Relaxed structures: amorphous Fe64Si20B16

A learned potential made each cell by melting and quenching, and DFT then relaxed it at 0 K.

A cell of the glass, with its volume free (16 B, 64 Fe and 20 Si atoms), relaxed in r2SCAN:
100
Lattice="10.2927 0 0 0 10.2927 0 0 0 10.2927" pbc="T T T"
Si 5.835 0.808 0.111
Fe 6.14 7.767 0.132
Fe 4.454 5.237 0.213
B 5.961 3.785 0.265
B 3.985 7.373 0.427
B 9.831 1.766 0.509
Fe 7.674 2.449 0.475
Fe 10.031 3.786 0.74
Fe 8.748 8.744 0.749
Fe 9.792 6.24 0.845
Fe 4.031 2.931 0.866
Fe 7.057 5.319 0.944
B 8.712 0.536 1.139
Si 3.03 0.681 1.05
B 7.77 7.103 1.257
Fe 0.738 0.094 1.392
Fe 2.357 6.328 1.413
Fe 4.685 9.16 1.503
B 0.811 2.215 1.677
Fe 2.05 3.846 2.002
Fe 4.799 6.565 2.112
Fe 6.92 0.557 2.179
Fe 5.745 3.827 2.431
B 3.851 4.791 2.373
Fe 0.954 8.033 2.422
Fe 9.301 1.785 2.6
Si 6.755 8.527 2.556
Si 4.738 1.494 2.699
Fe 8.446 4.316 2.651
B 3.174 7.885 2.691
B 0.178 3.403 2.818
Fe 9.139 9.682 2.839
Fe 0.316 5.426 2.862
Fe 8.866 7.233 2.982
Fe 3.014 9.889 3.103
Si 6.8 6.011 3.236
Fe 1.466 1.86 3.612
Si 7.358 2.371 3.621
Fe 2.605 6.026 3.725
Fe 3.465 3.386 3.92
Si 0.908 9.944 3.922
Fe 4.83 7.796 4.012
B 0.509 6.936 4.198
Fe 5.301 10.081 4.271
Fe 4.885 5.311 4.423
Si 7.612 10.156 4.398
Si 1.342 4.105 4.543
Fe 9.426 3.289 4.678
Si 9.165 5.72 4.803
Fe 2.199 8.117 4.766
Si 3.391 1.167 4.928
Fe 5.421 2.579 4.934
Fe 7.136 4.386 4.974
Fe 9.539 8.508 4.969
Fe 9.623 0.847 5.054
Fe 7.154 7.52 5.113
B 3.777 6.854 5.45
Fe 7.581 1.72 5.944
Fe 2.927 5.06 6.03
Fe 1.321 2.073 6.107
Si 4.99 8.542 6.239
Fe 0.505 6.824 6.293
Si 1.012 9.162 6.505
Fe 5.296 0.675 6.622
B 9.463 2.509 6.568
Fe 0.055 4.446 6.623
Si 5.369 4.522 6.644
Fe 7.349 9.58 6.642
Fe 3.754 2.587 6.866
B 6.068 2.546 6.973
Si 8.458 6.087 7.134
Fe 3.079 10.216 7.059
Fe 2.929 7.613 7.169
Si 9.35 0.507 7.32
Fe 7.862 3.714 7.303
B 1.781 5.794 7.572
Fe 6.72 7.516 7.66
Fe 9.462 8.342 7.884
B 2.237 1.626 8.01
Fe 1.692 3.602 8.103
B 1.099 7.497 8.173
Fe 3.686 4.862 8.251
Fe 7.165 1.287 8.418
Fe 5.27 9.442 8.518
Fe 1.228 10.19 8.601
Fe 9.749 2.604 8.693
Fe 6.309 5.256 8.748
Si 4.669 7.01 8.69
Fe 5.322 2.964 8.833
Fe 0.054 5.681 8.779
Fe 3.843 1.049 9.15
Si 7.531 9.272 9.09
Fe 2.458 6.649 9.42
Si 8.418 4.487 9.497
Fe 8.243 6.894 9.458
Fe 9.406 0.265 9.568
Fe 3.073 8.981 9.679
Fe 1.57 1.987 10.021
Si 1.944 4.509 10.15
Fe 0.582 8.165 10.12

A cell of the glass, with its volume free (16 B, 64 Fe and 20 Si atoms), relaxed in r2SCAN:
100
Lattice="10.2303 0 0 0 10.2303 0 0 0 10.2303" pbc="T T T"
Si 5.906 5.736 0.082
Fe 7.932 4.211 0.295
Fe 1.439 5.51 0.403
Si 1.538 1.5 0.57
Si 0.273 8.502 0.934
Fe 10.188 3.282 1.045
Fe 6.882 7.737 0.954
Fe 7.334 10.167 1.04
Fe 9.693 0.58 1.138
Fe 9.291 6.191 1.134
Fe 3.716 1.643 1.234
Si 3.382 6.39 1.284
Fe 5.755 3.545 1.406
Fe 3.043 4.019 1.563
Fe 4.637 9.486 1.727
Si 7.998 2.153 1.841
Fe 1.976 9.827 1.984
Fe 6.904 5.581 2.298
B 4.746 5.137 2.398
Fe 1.392 7.197 2.418
Fe 5.845 1.185 2.527
Fe 8.716 8.418 2.503
Fe 0.91 4.814 2.648
Fe 5.029 7.266 2.609
B 6.551 9.067 2.595
Si 8.842 4.372 2.738
Fe 1.669 2.057 2.88
Si 0.114 0.169 3.323
Si 3.691 0.744 3.546
Fe 4.431 3.22 3.468
B 2.49 3.761 3.601
Fe 3.187 8.489 3.623
Fe 7.771 0.397 3.73
Fe 7.044 3.222 3.732
Fe 9.483 2.386 3.816
Fe 3.046 5.741 3.795
Fe 9.289 6.403 3.821
Fe 6.916 7.436 3.937
Fe 5.42 5.317 4.346
B 7.474 5.281 4.303
Fe 0.585 8.359 4.283
Fe 5.432 9.434 4.312
B 1.111 6.31 4.365
B 4.382 7.145 4.685
Fe 0.888 4.036 4.836
B 0.848 1.614 4.884
Fe 5.629 1.718 5.015
Si 8.643 8.392 5.089
Fe 2.019 10.074 5.142
Fe 2.76 2.244 5.159
B 3.129 4.23 5.213
Fe 9.592 0.266 5.48
Fe 8.847 4.305 5.463
Si 7.957 2.037 5.748
Fe 2.373 7.568 5.833
B 1.857 5.545 5.917
B 5.649 6.794 5.864
Fe 6.456 3.997 6.035
B 6.677 8.146 6.038
Fe 10.218 6.647 6.12
Fe 7.607 6.308 6.167
Fe 4.083 0.625 6.332
Fe 4.58 8.492 6.287
Fe 6.897 10.12 6.306
Fe 3.933 5.663 6.398
Fe 0.028 2.533 6.579
Si 4.42 3.136 6.762
B 0.366 4.677 6.824
Si 0.584 8.941 6.826
Fe 2.23 3.79 7.161
Si 1.846 1.294 7.279
B 9.078 5.428 7.291
Fe 8.575 8.506 7.36
Fe 8.906 0.792 7.691
Fe 6.241 1.754 7.65
Si 5.812 5.533 7.731
Fe 8.253 3.464 7.859
Fe 2.625 9.397 7.863
Fe 1.602 6.133 8.047
Si 3.727 7.29 8.046
B 9.709 6.914 8.147
Fe 6.307 7.845 8.232
Si 4.992 9.826 8.222
Fe 3.767 1.753 8.7
Fe 7.891 6.081 8.89
Si 7.288 9.91 8.915
Fe 10.066 4.624 9.042
Si 10.162 2.156 9.095
Fe 5.925 3.675 9.057
Fe 3.709 5.142 9.202
Fe 0.769 9.97 9.336
Fe 2.125 3.398 9.552
B 0.253 6.888 9.648
Fe 7.906 1.862 9.738
Fe 8.748 8.231 9.745
Fe 2.233 7.812 9.916
Fe 4.66 7.888 10.107
Si 3.249 9.982 10.091
Si 5.641 1.501 10.215
B 4.188 3.254 10.176

A cell of the glass, with its volume free (16 B, 64 Fe and 20 Si atoms), relaxed in r2SCAN:
100
Lattice="10.2357 0 0 0 10.2357 0 0 0 10.2357" pbc="T T T"
Fe 1.418 7.596 0.205
Si 8.689 7.528 0.433
Fe 8.341 1.318 0.486
Fe 3.074 9.39 0.538
Fe 9.961 9.498 0.502
Fe 1.171 1.275 0.604
Fe 3.464 2.712 0.63
B 4.671 0.52 0.704
Fe 0.02 5.55 1.126
B 6.392 0.663 1.282
Fe 7.592 5.356 1.341
Fe 5.492 8.796 1.287
Fe 3.016 5.242 1.485
B 3.116 0.845 1.575
Fe 6.491 2.942 1.635
Si 1.278 3.353 1.738
Fe 9.137 3.381 1.677
Si 5.537 6.501 1.67
B 4.592 3.755 1.901
Si 3.321 7.636 1.918
Fe 7.882 9.38 1.94
B 1.398 6.763 2.053
Si 1.389 9.425 2.066
Fe 10.034 1.052 2.599
Fe 9.724 7.601 2.645
Fe 4.669 1.722 2.663
B 9.113 5.442 2.804
Fe 5.538 4.885 3.248
Fe 3.511 9.669 3.161
Fe 7.718 1.475 3.275
Fe 2.136 1.557 3.264
Fe 0.973 5.202 3.254
Si 5.88 10.047 3.28
Fe 3.082 3.695 3.392
Si 7.737 3.981 3.509
Fe 7.433 6.593 3.618
Fe 4.936 7.815 3.644
B 9.253 9.468 3.561
Fe 2.039 7.485 3.876
Si 3.557 5.821 4.007
Fe 0.138 3.021 4.164
Fe 1.026 9.587 4.277
Fe 5.886 2.784 4.52
B 3.829 2.271 4.623
Fe 7.492 9.008 4.553
Fe 9.289 5.383 4.85
B 3.187 8.789 5.022
Fe 9.226 0.634 5.097
B 0.936 1.281 5.055
Fe 9.671 8.103 5.166
Fe 2.88 0.531 5.294
Si 5.682 6.548 5.35
Fe 1.694 5.436 5.524
Fe 8.344 2.861 5.591
Fe 5.245 9.341 5.578
Si 6.919 0.92 5.65
Fe 4.382 4.258 5.661
Fe 6.997 4.803 5.69
Fe 2.204 2.891 5.889
Fe 3.673 7.077 6.03
B 0.153 4.044 6.053
Si 7.928 7.055 6.113
Si 1.459 7.88 6.221
Fe 4.625 1.62 6.442
Fe 0.652 10.046 6.708
Fe 0.09 2.1 6.957
Fe 10.045 6.082 6.994
B 2.996 4.862 7.054
Fe 8.168 9.364 7.051
Fe 3.381 9.326 7.191
B 2.576 1.077 7.255
Fe 6.218 3.26 7.442
Fe 6.066 7.989 7.425
Si 8.892 3.993 7.626
Si 5.97 0.221 7.777
Fe 1.27 4.182 7.803
Fe 4.726 5.604 7.888
Fe 7.979 1.699 7.953
Si 6.935 5.557 7.965
Fe 2.274 6.675 8.006
Fe 3.829 3.136 8.075
B 4.171 7.546 8.073
B 7.969 7.488 8.377
Fe 9.942 8.158 8.401
Si 9.65 0.416 8.757
Si 1.806 2.235 8.845
Fe 1.619 9.821 8.838
Fe 3.722 0.891 9.048
B 2.961 8.333 9.061
Si 0.6 5.762 9.218
Fe 8.64 5.659 9.323
Fe 4.965 9.093 9.308
Si 2.917 4.774 9.403
Fe 7.524 9.443 9.536
Fe 5.898 1.78 9.639
Fe 9.952 2.977 9.561
Si 7.619 3.518 9.824
Fe 6.399 7.039 9.78
Fe 3.94 6.818 10.071
Fe 5.314 4.52 10.16

A cell of the glass, with its volume free (16 B, 64 Fe and 20 Si atoms), relaxed in r2SCAN:
100
Lattice="10.2598 0 0 0 10.2598 0 0 0 10.2598" pbc="T T T"
Si 7.119 3.222 0.032
Fe 0.706 1.697 0.106
Fe 4.518 3.447 0.097
Fe 0.376 5.77 0.121
Fe 3.989 6.422 0.134
Fe 9.21 7.712 0.207
B 1.97 10.057 0.171
Fe 3.191 1.391 0.572
Fe 7.551 9.592 0.59
Fe 2.086 4.123 0.653
Fe 8.521 1.505 0.797
Fe 6.953 7.065 0.756
Fe 5.253 8.934 0.848
Si 10.122 9.832 0.913
Fe 9.593 3.744 1.114
Fe 5.84 1.66 1.265
B 8.697 5.831 1.337
Fe 6.115 4.773 1.394
Si 2.104 6.444 1.582
Fe 3.037 8.557 1.778
Si 3.821 4.647 2.034
Si 1.291 2.645 2.236
Si 4.985 6.876 2.184
Fe 1.771 0.28 2.308
Si 4.454 0.121 2.475
Fe 7.559 3.058 2.533
Fe 8.792 8.589 2.557
Si 7.321 0.574 2.753
Fe 3.815 2.357 2.793
B 8.945 4.859 2.77
Fe 0.871 5.024 2.849
Fe 9.694 1.137 2.865
Fe 7.352 6.174 2.999
Fe 6.408 8.635 3.079
B 5.897 2.167 3.443
Fe 5.528 4.355 3.723
Fe 1.44 7.601 3.714
Fe 3.319 6.008 3.761
Fe 9.943 3.415 3.989
Fe 4.075 8.467 4.033
Fe 3.003 0.254 4.318
B 3.39 3.986 4.315
B 7.882 7.639 4.413
B 9.634 8.056 4.441
Fe 0.539 9.743 4.409
Fe 1.924 2.41 4.491
Si 7.764 4.24 4.519
Fe 9.471 6.027 4.483
Si 5.41 6.674 4.496
Fe 8.233 9.778 4.646
Fe 5.569 0.324 4.662
Fe 7.624 1.887 4.864
Fe 4.612 2.491 5.109
Fe 1.669 4.967 5.188
Si 10.012 1.532 5.291
B 2.278 8.815 5.324
Fe 7.148 6.052 5.703
Si 3.147 6.974 5.887
Fe 6.22 8.326 5.865
Fe 4.561 4.923 5.954
Fe 0.723 7.203 5.994
B 3.491 1.035 6.124
B 0.777 3.318 6.063
Fe 8.685 8.085 6.342
Fe 1.569 0.295 6.401
Fe 8.989 3.589 6.379
Fe 4.084 9.321 6.497
Si 7.007 0.072 6.606
Fe 2.835 2.935 6.737
Fe 9.189 0.49 7.075
B 5.083 3.326 7.131
Si 9.022 5.783 7.108
B 0.104 9.016 7.088
Fe 5.143 1.281 7.236
Si 7.092 2.494 7.174
Fe 6.689 4.752 7.489
Fe 2.118 8.443 7.512
Fe 4.687 6.916 7.693
Fe 0.535 2.127 7.786
Fe 0.831 4.691 7.769
Fe 3.866 4.661 8.326
Fe 7.287 7.114 8.27
Fe 10.24 7.287 8.34
Fe 2.84 0.771 8.406
Fe 5.964 9.161 8.356
B 4.211 2.529 8.475
Si 2.288 6.427 8.631
Si 8.537 9.125 8.609
Fe 0.667 9.877 8.823
Fe 7.272 0.93 8.917
Fe 8.84 2.908 8.855
Si 2.29 2.998 9.028
B 9.375 0.928 9.145
Fe 3.608 8.845 9.326
Si 5.039 0.747 9.51
Fe 8.434 5.266 9.535
Si 5.885 5.464 9.458
B 5.486 7.604 9.492
B 0.357 3.728 9.572
Fe 1.451 8.034 10.247
